Relaxed structures from a DFT study of the gas-phase reaction Al(CH3CH(CH3)O)(CH3)2 + Si(OCH3)(OSiH3)3 → Al(OSi(OSiH3)3)(CH3)2 + CH3CH(CH3)OCH3; second reactant: a molecular model of a methoxy group, surface modeled: silica

They can include metastable forms and fragments. Learned potentials proposed many of the starting structures.

A free molecule (1 Al, 2 C, 15 H, 4 O and 4 Si atoms, singlet), relaxed in ωB97X-D3(BJ):
26
pbc="F F F"
Al -1.18 1.419 0.35
C -2.21 0.136 1.401
H -1.96 -0.913 1.166
H -2.019 0.271 2.48
H -3.296 0.258 1.249
C -1.652 3.282 0.069
H -2.741 3.423 -0.04
H -1.162 3.699 -0.826
H -1.333 3.898 0.928
O 0.431 0.931 -0.044
Si 0.975 -0.481 -0.571
O 2.286 -0.322 -1.508
Si 3.84 -0.847 -1.4
H 4.604 -0.226 -2.508
H 4.434 -0.445 -0.099
H 3.898 -2.326 -1.525
O 1.361 -1.496 0.638
Si 1.037 -1.725 2.228
H 0.75 -0.426 2.89
H 2.224 -2.353 2.857
H -0.137 -2.621 2.383
O -0.216 -1.18 -1.466
Si -1.639 -0.654 -2.04
H -2.75 -1.531 -1.614
H -1.612 -0.495 -3.511
H -1.932 0.724 -1.488

A free molecule (4 C, 10 H and 1 O atoms, singlet), relaxed in ωB97X-D3(BJ):
15
pbc="F F F"
C 1.037 -1.302 1.196
H 1.144 -1.55 2.262
H 2.041 -1.096 0.776
H 0.616 -2.181 0.674
O 0.202 -0.171 1.109
C 0.084 0.378 -0.201
H 1.102 0.469 -0.634
C -0.765 -0.503 -1.117
H -1.773 -0.629 -0.689
H -0.321 -1.5 -1.258
H -0.864 -0.039 -2.111
C -0.511 1.769 -0.035
H 0.118 2.38 0.629
H -0.594 2.276 -1.009
H -1.516 1.7 0.409

The products' complex (1 Al, 6 C, 25 H, 5 O and 4 Si atoms, singlet), relaxed in ωB97X-D3(BJ):
41
pbc="F F F"
Al 1.57 -0.146 0.574
C 1.939 1.769 0.813
H 1.231 2.422 0.273
H 1.92 2.072 1.875
H 2.947 2.017 0.436
C 2.934 -1.499 0.961
H 2.595 -2.532 0.774
H 3.806 -1.333 0.303
H 3.315 -1.451 1.997
C -1.248 0.996 3.223
H -0.345 1.503 3.593
H -1.562 0.24 3.96
H -2.056 1.739 3.144
C -0.992 0.384 1.856
H -0.681 1.173 1.158
C -2.186 -0.345 1.263
H -1.918 -0.83 0.314
H -2.981 0.389 1.06
H -2.6 -1.098 1.951
O 0.191 -0.48 1.923
C 0.011 -1.785 2.483
H -0.554 -1.715 3.423
H -0.512 -2.443 1.773
H 1.011 -2.184 2.685
O 0.614 -0.497 -0.856
Si -0.065 0.379 -2.002
O -0.923 -0.595 -3
Si -1.242 -2.201 -2.904
H -2.176 -2.545 -4.003
H 0.001 -3.003 -3.039
H -1.887 -2.531 -1.604
O 1.039 1.194 -2.878
Si 2.634 0.939 -3.161
H 2.821 -0.224 -4.068
H 3.192 2.156 -3.796
H 3.356 0.67 -1.89
O -1.115 1.474 -1.392
Si -2.663 1.881 -1.742
H -2.75 2.599 -3.038
H -3.529 0.674 -1.792
H -3.146 2.767 -0.651
